Relaxed structures: P-3m1 MgI2(0001) on R-3m GaGeTe(0001)

7 cells of MgI2(0001) on 7 of GaGeTe(0001), with [5-1-40] along [41-50]; the film is strained by −2.4% and −2.4% in the plane and +1.5% along its normal. The learned potential PET-MAD placed the film on the substrate, for up to three pairs of terminations. DFT then relaxed up to 6 Å on each side of the interface, with the rest of the substrate held and the rest of the film rigid, and the same atoms of each slab alone.

The interface (28 Ga, 28 Ge, 42 I, 21 Mg and 28 Te atoms), relaxed in r2SCAN+rVV10:
147
Lattice="-2.0269 10.5322 0 -8.1077 -7.0215 0 0 0 56" pbc="T T F"
Te -6.073 -3.508 7.534
Te -8.1 0.002 7.534
Te -4.046 0.002 7.534
Te -10.127 3.513 7.534
Te -6.073 3.513 7.534
Te -2.019 3.513 7.534
Te -4.046 7.024 7.534
Ga -8.101 -2.338 8.79
Ga -4.047 -2.338 8.79
Ga -6.074 1.173 8.79
Ga -2.021 1.173 8.79
Ga -8.101 4.684 8.79
Ga -4.047 4.684 8.79
Ga -2.021 8.194 8.79
Ge -8.107 -2.341 11.214
Ge -4.053 -2.341 11.214
Ge -6.08 1.17 11.214
Ge -2.026 1.17 11.214
Ge -8.107 4.681 11.214
Ge -4.053 4.681 11.214
Ge -2.026 8.192 11.214
Ge -8.108 -4.681 12.026
Ge -6.081 -1.17 12.026
Ge -2.027 -1.17 12.026
Ge -8.108 2.341 12.026
Ge -4.054 2.341 12.026
Ge -6.081 5.851 12.026
Ge -2.027 5.851 12.026
Ga -8.108 -4.681 14.45
Ga -6.081 -1.17 14.45
Ga -2.027 -1.17 14.45
Ga -8.108 2.341 14.45
Ga -4.054 2.341 14.45
Ga -6.081 5.851 14.45
Ga -2.027 5.851 14.45
Te -6.081 -3.511 15.71
Te -8.108 0 15.71
Te -4.054 0 15.71
Te 0 0 15.71
Te -6.081 3.511 15.71
Te -2.027 3.511 15.71
Te -4.054 7.021 15.71
Te -8.108 -4.681 19.276
Te -6.081 -1.17 19.276
Te -2.027 -1.17 19.276
Te -8.108 2.341 19.276
Te -4.054 2.341 19.276
Te -6.081 5.851 19.276
Te -2.027 5.851 19.276
Ga -6.081 -3.511 20.536
Ga -8.108 0 20.536
Ga -4.054 0 20.536
Ga 0 0 20.536
Ga -6.081 3.511 20.536
Ga -2.027 3.511 20.536
Ga -4.054 7.021 20.536
Ge -6.081 -3.511 22.96
Ge -8.108 0 22.96
Ge -4.054 0 22.96
Ge 0 0 22.96
Ge -6.081 3.511 22.96
Ge -2.027 3.511 22.96
Ge -4.054 7.021 22.96
Ge -2.023 1.167 23.748
Ge -8.105 -2.343 23.756
Ge -4.053 -2.343 23.755
Ge -6.08 1.168 23.755
Ge -8.103 4.679 23.756
Ge -4.051 4.683 23.753
Ge -2.024 8.19 23.76
Ga -8.106 -2.345 26.183
Ga -4.068 -2.345 26.179
Ga -6.092 1.17 26.18
Ga -2.023 1.162 26.169
Ga -8.096 4.677 26.182
Ga -4.052 4.7 26.177
Ga -2.025 8.19 26.189
Te -8.101 -4.697 27.428
Te -6.087 -1.166 27.445
Te -2.042 -1.178 27.428
Te -4.049 2.35 27.401
Te -2.017 5.847 27.447
Te -8.109 2.345 27.452
Te -6.078 5.855 27.453
I -7.979 0.385 31.246
I -8.572 -3.6 31.281
I -4.777 -2.12 31.26
I -1.014 -0.595 31.282
I -4.217 1.882 31.316
I -7.408 4.403 31.252
I -3.65 5.906 31.26
Mg -7.687 -5.785 32.974
Mg -7.105 -1.775 32.96
Mg -3.34 -0.285 32.991
Mg -6.545 2.23 32.971
Mg -2.771 3.743 32.989
Mg -5.955 6.24 32.959
Mg -2.185 7.745 32.956
I -6.239 -3.951 34.665
I -5.67 0.052 34.675
I -1.893 1.566 34.685
I -8.847 2.563 34.669
I -5.093 4.074 34.674
I -1.319 5.585 34.67
I -4.499 8.076 34.67
I -8.557 -3.617 38.237
I -4.792 -2.112 38.237
I -1.028 -0.608 38.237
I -7.978 0.395 38.237
I -4.213 1.9 38.237
I -7.399 4.408 38.237
I -3.634 5.912 38.237
Mg -7.688 -5.789 39.936
Mg -7.109 -1.777 39.936
Mg -3.344 -0.272 39.936
Mg -6.53 2.236 39.936
Mg -2.765 3.74 39.936
Mg -5.951 6.248 39.936
Mg -2.186 7.753 39.936
I -6.241 -3.951 41.635
I -5.661 0.062 41.635
I -1.897 1.566 41.635
I -8.847 2.569 41.635
I -5.082 4.074 41.635
I -1.318 5.579 41.635
I -4.503 8.086 41.635
I -8.56 -3.62 45.164
I -4.796 -2.116 45.164
I -1.031 -0.611 45.164
I -7.981 0.392 45.164
I -4.216 1.897 45.164
I -7.402 4.404 45.164
I -3.637 5.909 45.164
Mg -7.692 -5.794 46.855
Mg -7.113 -1.782 46.855
Mg -3.349 -0.277 46.855
Mg -6.534 2.23 46.855
Mg -2.769 3.735 46.855
Mg -5.955 6.243 46.855
Mg -2.19 7.747 46.855
I -6.243 -3.955 48.544
I -5.664 0.058 48.544
I -1.9 1.562 48.544
I -8.849 2.565 48.544
I -5.085 4.07 48.544
I -1.321 5.575 48.544
I -4.506 8.082 48.544

The strained slab of P-3m1 MgI2(0001) alone (42 I and 21 Mg atoms), relaxed in r2SCAN+rVV10:
63
Lattice="-2.0269 10.5322 0 -8.1077 -7.0215 0 0 0 30.24" pbc="T T F"
I -8.554 -3.615 6.511
I -4.79 -2.109 6.51
I -1.026 -0.604 6.511
I -7.976 0.398 6.513
I -4.213 1.902 6.511
I -7.399 4.41 6.511
I -3.632 5.918 6.511
Mg -7.686 -5.786 8.204
Mg -7.106 -1.775 8.201
Mg -3.342 -0.27 8.202
Mg -6.529 2.239 8.204
Mg -2.763 3.743 8.2
Mg -5.949 6.25 8.202
Mg -2.184 7.756 8.203
I -6.237 -3.947 9.898
I -5.66 0.063 9.896
I -1.896 1.569 9.897
I -8.845 2.572 9.898
I -5.078 4.076 9.896
I -1.314 5.579 9.896
I -4.504 8.087 9.897
I -8.554 -3.61 13.423
I -4.789 -2.105 13.423
I -1.025 -0.601 13.423
I -7.974 0.402 13.423
I -4.21 1.907 13.423
I -7.395 4.415 13.423
I -3.631 5.919 13.423
Mg -7.685 -5.782 15.122
Mg -7.106 -1.77 15.122
Mg -3.341 -0.265 15.122
Mg -6.526 2.243 15.122
Mg -2.762 3.747 15.122
Mg -5.947 6.255 15.122
Mg -2.183 7.759 15.122
I -6.237 -3.944 16.82
I -5.658 0.069 16.82
I -1.894 1.573 16.82
I -8.843 2.576 16.82
I -5.079 4.081 16.82
I -1.315 5.586 16.82
I -4.5 8.093 16.82
I -8.557 -3.613 20.349
I -4.792 -2.109 20.349
I -1.028 -0.604 20.349
I -7.978 0.399 20.349
I -4.213 1.903 20.349
I -7.399 4.411 20.349
I -3.634 5.916 20.349
Mg -7.689 -5.787 22.041
Mg -7.11 -1.775 22.041
Mg -3.345 -0.27 22.041
Mg -6.53 2.237 22.041
Mg -2.766 3.742 22.041
Mg -5.951 6.25 22.041
Mg -2.187 7.754 22.041
I -6.24 -3.948 23.73
I -5.661 0.065 23.73
I -1.897 1.569 23.73
I -8.846 2.572 23.73
I -5.082 4.077 23.73
I -1.317 5.582 23.73
I -4.503 8.089 23.73
